Relaxed surfaces of ZrN (Fm-3m)

Miller indices refer to the conventional cell with roughly a = 4.6 Å. A slab's termination, or an adsorbate's site, needn't be the most stable one. Unless it was free, the lattice is the bulk crystal's, which may come from another functional.

A (100) slab with O added as an adsorbate (N16OZr16), relaxed in r2SCAN with the first 16 atoms held:
33
Lattice="6.4856 0 0 0 6.4856 0 0 0 21.879" pbc="T T F"
N 1.621 1.621 6.217
N 4.864 1.621 6.217
N 1.621 4.864 6.217
N 4.864 4.864 6.217
Zr 0 0 6.36
Zr 3.243 0 6.36
Zr 0 3.243 6.36
Zr 3.243 3.243 6.36
N 0 0 8.505
N 3.243 0 8.505
N 0 3.243 8.505
N 3.243 3.243 8.505
Zr 1.621 1.621 8.572
Zr 4.864 1.621 8.572
Zr 1.621 4.864 8.572
Zr 4.864 4.864 8.572
Zr 0 0.042 10.77
Zr 3.243 0.056 10.795
Zr 0 3.201 10.77
Zr 3.243 3.186 10.795
N 1.643 4.864 10.888
N 4.842 4.864 10.888
N 1.623 1.621 10.983
N 4.862 1.621 10.983
N 0 3.402 12.934
N 0 6.327 12.934
Zr 1.619 4.864 12.983
Zr 4.866 4.864 12.983
N 3.243 0.011 13.182
N 3.243 3.232 13.182
Zr 1.505 1.621 13.31
Zr 4.981 1.621 13.31
O 0 1.621 14.69

A (100) slab with O added as an adsorbate (N16OZr16), relaxed in r2SCAN with the first 16 atoms held:
33
Lattice="6.4856 0 0 0 6.4856 0 0 0 21.879" pbc="T T F"
N 1.621 1.621 6.217
N 4.864 1.621 6.217
N 1.621 4.864 6.217
N 4.864 4.864 6.217
Zr 0 0 6.36
Zr 3.243 0 6.36
Zr 0 3.243 6.36
Zr 3.243 3.243 6.36
N 0 0 8.505
N 3.243 0 8.505
N 0 3.243 8.505
N 3.243 3.243 8.505
Zr 1.621 1.621 8.572
Zr 4.864 1.621 8.572
Zr 1.621 4.864 8.572
Zr 4.864 4.864 8.572
Zr 0.034 0.034 10.782
Zr 3.208 0.034 10.782
Zr 0.034 3.208 10.782
Zr 3.209 3.209 10.782
N 1.621 1.621 10.873
N 4.864 1.621 10.906
N 1.621 4.864 10.906
N 4.865 4.865 10.947
Zr 4.864 1.622 13.027
Zr 1.622 4.864 13.027
Zr 4.864 4.864 13.032
N 3.269 3.269 13.085
N 6.46 3.269 13.086
N 3.269 6.46 13.086
N 6.46 6.46 13.087
Zr 1.623 1.623 13.578
O 1.628 1.628 15.35

A (100) slab with O added as an adsorbate (N16OZr16), relaxed in HSE06+D4 with the first 16 atoms held:
33
Lattice="6.4856 0 0 0 6.4856 0 0 0 21.879" pbc="T T F"
N 1.621 1.621 6.217
N 4.864 1.621 6.217
N 1.621 4.864 6.217
N 4.864 4.864 6.217
Zr 0 0 6.36
Zr 3.243 0 6.36
Zr 0 3.243 6.36
Zr 3.243 3.243 6.36
N 0 0 8.505
N 3.243 0 8.505
N 0 3.243 8.505
N 3.243 3.243 8.505
Zr 1.621 1.621 8.572
Zr 4.864 1.621 8.572
Zr 1.621 4.864 8.572
Zr 4.864 4.864 8.572
Zr 0 0.047 10.749
Zr 0 3.195 10.749
Zr 3.243 0.051 10.773
Zr 3.243 3.192 10.773
N 1.637 1.621 10.942
N 4.849 1.621 10.942
N 1.628 4.864 10.852
N 4.857 4.864 10.852
N 0 3.419 12.884
Zr 1.621 4.864 12.928
Zr 4.865 4.864 12.928
N 0 6.309 12.884
N 3.243 0.004 13.112
N 3.243 3.239 13.112
Zr 1.493 1.621 13.227
Zr 4.993 1.621 13.227
O 0 1.621 14.597

A (100) slab with O added as an adsorbate (N16OZr16), relaxed in HSE06+D4 with the first 16 atoms held:
33
Lattice="6.4856 0 0 0 6.4856 0 0 0 21.879" pbc="T T F"
N 1.621 1.621 6.217
N 4.864 1.621 6.217
N 1.621 4.864 6.217
N 4.864 4.864 6.217
Zr 0 0 6.36
Zr 3.243 0 6.36
Zr 0 3.243 6.36
Zr 3.243 3.243 6.36
N 0 0 8.505
N 3.243 0 8.505
N 0 3.243 8.505
N 3.243 3.243 8.505
Zr 1.621 1.621 8.572
Zr 4.864 1.621 8.572
Zr 1.621 4.864 8.572
Zr 4.864 4.864 8.572
Zr 0.033 0.033 10.755
Zr 3.21 0.033 10.755
N 1.621 1.621 10.828
Zr 0.033 3.21 10.755
Zr 3.21 3.21 10.755
N 4.864 1.621 10.895
N 1.621 4.864 10.895
N 4.864 4.864 10.892
Zr 4.864 1.621 12.973
N 3.273 3.273 13.027
N 6.454 3.273 13.027
Zr 1.621 4.864 12.973
Zr 4.865 4.865 12.97
N 3.273 6.454 13.027
N 6.454 6.454 13.027
Zr 1.62 1.62 13.489
O 1.622 1.622 15.249
